Relaxed structures: R-3m Ge4As2Te7(0001) on P63mc PbI2(0001) [4H polytype]

9 cells of Ge4As2Te7(0001) on 7 of PbI2(0001), with [2-1-10] along [5-4-10]; the film is strained by −2.7% and −2.7% in the plane and +2.8% along its normal. The learned potential PET-MAD placed the film on the substrate, for up to three pairs of terminations. DFT then relaxed up to 6 Å on each side of the interface, with the rest of the substrate held and the rest of the film rigid, and the same atoms of each slab alone.

The interface (18 As, 36 Ge, 56 I, 28 Pb and 63 Te atoms), relaxed in r2SCAN+rVV10:
201
Lattice="-2.2849 11.8724 0 -9.1394 -7.915 0 0 0 64" pbc="T T F"
I -9.142 -5.281 7.08
I -6.857 -1.323 7.08
I -2.287 -1.323 7.08
I -9.142 2.634 7.08
I -4.572 2.634 7.08
I -6.857 6.591 7.08
I -2.287 6.591 7.08
Pb -9.14 -2.643 8.966
Pb -4.57 -2.643 8.966
Pb -6.855 1.314 8.966
Pb -2.286 1.314 8.966
Pb -9.14 5.271 8.966
Pb -4.57 5.271 8.966
Pb -2.286 9.229 8.966
I -6.858 -3.962 10.843
I -9.143 -0.005 10.843
I -4.574 -0.005 10.843
I -0.004 -0.005 10.843
I -6.858 3.953 10.843
I -2.289 3.953 10.843
I -4.574 7.91 10.843
I -9.139 -2.638 14.171
I -4.57 -2.638 14.171
I -6.855 1.319 14.171
I -2.285 1.319 14.171
I -9.139 5.277 14.171
I -4.57 5.277 14.171
I -2.285 9.234 14.171
Pb -9.139 -5.277 16.054
Pb -6.855 -1.319 16.054
Pb -2.285 -1.319 16.054
Pb -9.139 2.638 16.054
Pb -4.57 2.638 16.054
Pb -6.855 6.596 16.054
Pb -2.285 6.596 16.054
I -6.855 -3.958 17.934
I -9.139 0 17.934
I -4.57 0 17.934
I 0 0 17.934
I -6.855 3.958 17.934
I -2.285 3.958 17.934
I -4.57 7.915 17.934
I -9.139 -5.277 21.232
I -6.855 -1.319 21.232
I -2.285 -1.319 21.232
I -9.139 2.638 21.232
I -4.57 2.638 21.232
I -6.855 6.596 21.232
I -2.285 6.596 21.232
Pb -9.139 -2.638 23.114
Pb -4.57 -2.638 23.114
Pb -6.855 1.319 23.114
Pb -2.285 1.319 23.114
Pb -9.139 5.277 23.114
Pb -4.57 5.277 23.114
Pb -2.285 9.234 23.114
I -6.855 -3.958 24.995
I -9.139 0 24.995
I -4.57 0 24.995
I 0 0 24.995
I -6.855 3.958 24.995
I -2.285 3.958 24.995
I -4.57 7.915 24.995
I -9.129 -2.625 28.282
I -4.596 -2.631 28.299
I -6.859 1.321 28.325
I -2.297 1.336 28.267
I -9.144 5.263 28.278
I -4.561 5.271 28.296
I -2.279 9.259 28.296
Pb -2.298 -1.29 30.146
Pb -6.868 6.585 30.148
Pb -9.144 -5.274 30.157
Pb -6.869 -1.319 30.199
Pb -4.559 2.64 30.185
Pb -9.144 2.652 30.195
Pb -2.269 6.607 30.154
I -6.871 -4 32.05
I -4.577 7.934 31.975
I -9.147 0.032 32.074
I -4.592 -0.003 32.063
I -0.033 0.03 32.057
I -6.826 3.946 32.056
I -2.247 3.979 32.051
Te -9.111 -5.429 35.732
Te -6.828 1.171 35.731
Te -10.623 2.464 35.749
Te -6.051 -2.768 35.76
Te -9.888 -1.493 35.752
Te -2.99 -0.164 35.758
Te -3.807 3.8 35.754
Te -7.603 5.152 35.764
Te -4.542 7.753 35.805
As -8.318 -3.234 37.307
As -5.263 -0.608 37.308
As -9.07 0.729 37.298
As -2.205 2.028 37.307
As -6.016 3.347 37.309
As -9.825 4.685 37.313
As -2.977 5.991 37.336
As -6.787 7.311 37.348
As -3.732 9.953 37.338
Te -6.832 -5.001 39.205
Te -3.778 -2.347 39.205
Te -7.581 -1.041 39.202
Te -0.738 0.288 39.207
Te -4.541 1.615 39.205
Te -8.361 2.916 39.203
Te -1.487 4.237 39.207
Te -5.308 5.558 39.206
Te -2.253 8.191 39.206
Ge -9.08 -5.434 40.929
Ge -6.034 -2.796 40.929
Ge -9.842 -1.476 40.929
Ge -2.987 -0.157 40.929
Ge -6.795 1.162 40.929
Ge -10.604 2.481 40.929
Ge -3.749 3.8 40.929
Ge -7.557 5.119 40.929
Ge -4.511 7.758 40.929
Te -8.348 -3.212 42.767
Te -5.301 -0.573 42.767
Te -9.11 0.746 42.767
Te -2.255 2.065 42.767
Te -6.063 3.384 42.767
Te -9.871 4.703 42.767
Te -3.017 6.022 42.767
Te -6.825 7.342 42.767
Te -3.778 9.98 42.767
Ge -6.803 -4.987 44.528
Ge -3.757 -2.348 44.528
Ge -7.565 -1.029 44.528
Ge -0.71 0.29 44.528
Ge -4.518 1.609 44.528
Ge -8.326 2.929 44.528
Ge -1.472 4.248 44.528
Ge -5.28 5.567 44.528
Ge -2.233 8.205 44.528
Te -9.116 -5.404 46.332
Te -6.07 -2.766 46.332
Te -9.878 -1.447 46.332
Te -3.023 -0.128 46.332
Te -6.831 1.191 46.332
Te -10.64 2.511 46.332
Te -3.785 3.83 46.332
Te -7.593 5.149 46.332
Te -4.546 7.787 46.332
Ge -8.324 -3.228 48.134
Ge -5.277 -0.589 48.134
Ge -9.085 0.73 48.134
Ge -2.231 2.049 48.134
Ge -6.039 3.368 48.134
Ge -9.847 4.687 48.134
Ge -2.992 6.006 48.134
Ge -6.801 7.326 48.134
Ge -3.754 9.964 48.134
Te -6.825 -4.973 49.902
Te -3.779 -2.334 49.902
Te -7.587 -1.015 49.902
Te -0.732 0.304 49.902
Te -4.54 1.623 49.902
Te -8.348 2.942 49.902
Te -1.494 4.261 49.902
Te -5.302 5.581 49.902
Te -2.255 8.219 49.902
Ge -9.079 -5.432 51.739
Ge -6.033 -2.794 51.739
Ge -9.841 -1.475 51.739
Ge -2.986 -0.156 51.739
Ge -6.794 1.163 51.739
Ge -10.602 2.483 51.739
Ge -3.748 3.802 51.739
Ge -7.556 5.121 51.739
Ge -4.509 7.759 51.739
Te -8.345 -3.214 53.45
Te -5.298 -0.576 53.45
Te -9.107 0.743 53.45
Te -2.252 2.062 53.45
Te -6.06 3.381 53.45
Te -9.868 4.7 53.45
Te -3.014 6.02 53.45
Te -6.822 7.339 53.45
Te -3.775 9.977 53.45
As -6.789 -4.99 55.324
As -3.742 -2.352 55.324
As -7.55 -1.033 55.324
As -0.696 0.286 55.324
As -4.504 1.605 55.324
As -8.312 2.925 55.324
As -1.457 4.244 55.324
As -5.265 5.563 55.324
As -2.219 8.201 55.324
Te -9.107 -5.415 56.918
Te -6.061 -2.777 56.918
Te -9.869 -1.458 56.918
Te -3.014 -0.138 56.918
Te -6.822 1.181 56.918
Te -10.63 2.5 56.918
Te -3.776 3.819 56.918
Te -7.584 5.138 56.918
Te -4.538 7.776 56.918

The strained slab of R-3m Ge4As2Te7(0001) alone (18 As, 36 Ge and 63 Te atoms), relaxed in r2SCAN+rVV10:
117
Lattice="-2.2849 11.8724 0 -9.1394 -7.915 0 0 0 34.56" pbc="T T F"
Te -9.113 -5.439 6.708
Te -6.067 -2.8 6.707
Te -9.875 -1.481 6.707
Te -3.02 -0.162 6.707
Te -6.828 1.157 6.707
Te -10.636 2.476 6.707
Te -3.782 3.796 6.708
Te -7.59 5.115 6.707
Te -4.543 7.753 6.707
As -8.307 -3.248 8.266
As -5.26 -0.61 8.266
As -9.068 0.709 8.266
As -2.214 2.029 8.266
As -6.022 3.348 8.266
As -9.83 4.667 8.266
As -2.975 5.986 8.266
As -6.783 7.305 8.266
As -3.737 9.944 8.266
Te -6.828 -5.003 10.152
Te -3.782 -2.365 10.152
Te -7.59 -1.046 10.152
Te -0.736 0.273 10.152
Te -4.544 1.593 10.152
Te -8.352 2.912 10.152
Te -1.497 4.231 10.152
Te -5.305 5.55 10.152
Te -2.259 8.188 10.152
Ge -9.083 -5.447 11.875
Ge -6.036 -2.808 11.875
Ge -9.844 -1.489 11.875
Ge -2.99 -0.17 11.875
Ge -6.798 1.149 11.875
Ge -10.606 2.468 11.875
Ge -3.751 3.788 11.875
Ge -7.559 5.107 11.875
Ge -4.513 7.745 11.875
Te -8.35 -3.224 13.712
Te -5.304 -0.586 13.712
Te -9.112 0.733 13.712
Te -2.257 2.053 13.712
Te -6.065 3.372 13.712
Te -9.873 4.691 13.712
Te -3.019 6.01 13.712
Te -6.827 7.329 13.712
Te -3.78 9.967 13.712
Ge -6.805 -4.999 15.473
Ge -3.759 -2.361 15.473
Ge -7.567 -1.042 15.473
Ge -0.712 0.278 15.473
Ge -4.521 1.597 15.473
Ge -8.329 2.916 15.473
Ge -1.474 4.235 15.473
Ge -5.282 5.554 15.473
Ge -2.236 8.193 15.473
Te -9.118 -5.417 17.278
Te -6.072 -2.778 17.278
Te -9.88 -1.459 17.278
Te -3.026 -0.14 17.278
Te -6.834 1.179 17.278
Te -10.642 2.498 17.278
Te -3.787 3.817 17.278
Te -7.595 5.136 17.278
Te -4.549 7.775 17.278
Ge -8.326 -3.24 19.08
Ge -5.28 -0.602 19.08
Ge -9.088 0.717 19.08
Ge -2.233 2.037 19.08
Ge -6.041 3.356 19.08
Ge -9.849 4.675 19.08
Ge -2.995 5.994 19.08
Ge -6.803 7.313 19.08
Ge -3.756 9.951 19.08
Te -6.828 -4.985 20.848
Te -3.781 -2.347 20.848
Te -7.589 -1.028 20.848
Te -0.735 0.291 20.848
Te -4.543 1.611 20.848
Te -8.351 2.93 20.848
Te -1.496 4.249 20.848
Te -5.304 5.568 20.848
Te -2.258 8.206 20.848
Ge -9.081 -5.445 22.684
Ge -6.035 -2.807 22.684
Ge -9.843 -1.487 22.684
Ge -2.988 -0.168 22.684
Ge -6.796 1.151 22.684
Ge -10.604 2.47 22.684
Ge -3.75 3.789 22.684
Ge -7.558 5.108 22.684
Ge -4.512 7.747 22.684
Te -8.347 -3.227 24.395
Te -5.301 -0.589 24.395
Te -9.109 0.731 24.395
Te -2.254 2.05 24.395
Te -6.062 3.369 24.395
Te -9.87 4.688 24.395
Te -3.016 6.007 24.395
Te -6.824 7.326 24.395
Te -3.777 9.965 24.395
As -6.791 -5.003 26.27
As -3.745 -2.365 26.27
As -7.553 -1.045 26.27
As -0.698 0.274 26.27
As -4.506 1.593 26.27
As -8.314 2.912 26.27
As -1.46 4.231 26.27
As -5.268 5.55 26.27
As -2.221 8.189 26.27
Te -9.11 -5.428 27.864
Te -6.063 -2.789 27.864
Te -9.871 -1.47 27.864
Te -3.017 -0.151 27.864
Te -6.825 1.168 27.864
Te -10.633 2.487 27.864
Te -3.778 3.806 27.864
Te -7.586 5.126 27.864
Te -4.54 7.764 27.864
